Relaxed structures: Fm-3m K2Te(111) on P-3m1 Ba5Ta4O15(0001)

1 cell of K2Te(111) on 1 of Ba5Ta4O15(0001), with [1-10] along [11-20]; the film is strained by +0.5% and +0.5% in the plane and −0.4% along its normal. The learned potential PET-MAD placed the film on the substrate, for up to three pairs of terminations. DFT then relaxed up to 6 Å on each side of the interface, with the rest of the substrate held and the rest of the film rigid, and the same atoms of each slab alone.

The interface (10 Ba, 8 K, 30 O, 8 Ta and 4 Te atoms), relaxed in r2SCAN+rVV10:
60
Lattice="5.779 0 0 -2.8895 5.0047 0 0 0 53.76" pbc="T T F"
Ba 0.001 3.341 6.894
O 1.406 0.821 7.206
O 4.361 0.809 7.21
O 2.891 3.374 7.212
Ta 5.777 0.002 8.055
Ba 2.888 1.669 9.223
O -0.001 1.703 9.526
O -1.414 4.154 9.524
O 1.416 4.152 9.526
Ta 0 3.337 10.57
Ba 0 0 11.794
O 2.889 0 11.794
O -1.445 2.502 11.794
O 1.445 2.502 11.794
Ta 2.889 1.668 13.018
O 1.459 0.842 14.046
O 4.32 0.842 14.046
O 2.889 3.32 14.046
Ba 0 3.337 14.291
Ta 0 0 15.495
O 0 1.644 16.351
O -1.466 4.183 16.351
O 1.466 4.183 16.351
Ba 2.889 1.668 16.88
Ba 0 3.337 18.49
O 1.424 0.822 19.019
O 4.355 0.822 19.019
O 2.89 3.361 19.019
Ta 0 0 19.875
Ba 2.889 1.668 21.079
O 0 1.685 21.324
O -1.431 4.162 21.324
O 1.431 4.162 21.324
Ta 0 3.337 22.353
Ba 0 0 23.576
O 2.889 0 23.576
O -1.445 2.502 23.576
O 1.445 2.502 23.576
Ta 2.89 1.668 24.793
O 1.47 0.844 25.837
O 4.313 0.851 25.837
O 2.886 3.31 25.837
Ba 0 3.336 26.107
Ta 0 0 27.302
O 0.014 1.631 28.158
O -1.483 4.176 28.158
O 1.47 4.2 28.158
Ba 2.89 1.668 28.475
K 0.001 3.335 30.309
Te 2.891 1.666 31.834
K -2.888 5.002 32.902
K 2.889 1.666 35.293
Te 2.889 5.002 36.462
K 0 3.334 37.632
K 2.889 5.002 39.971
Te 0 3.334 41.14
K 2.889 1.666 42.31
K 0.008 3.343 44.638
Te 2.889 1.666 45.848
K 5.778 0 46.941

The strained slab of Fm-3m K2Te(111) alone (8 K and 4 Te atoms), relaxed in r2SCAN+rVV10:
12
Lattice="5.779 0 0 -2.8895 5.0047 0 0 0 30.24" pbc="T T F"
K 0.004 3.346 7
Te 2.892 1.673 8.07
K 0.003 0.003 9.27
K 2.885 1.665 11.591
Te 2.885 5.002 12.761
K -0.005 3.333 13.93
K 2.885 5.002 16.269
Te -0.005 3.333 17.439
K 2.885 1.665 18.608
K 0.003 3.343 20.936
Te 2.885 1.666 22.147
K 5.773 0 23.24
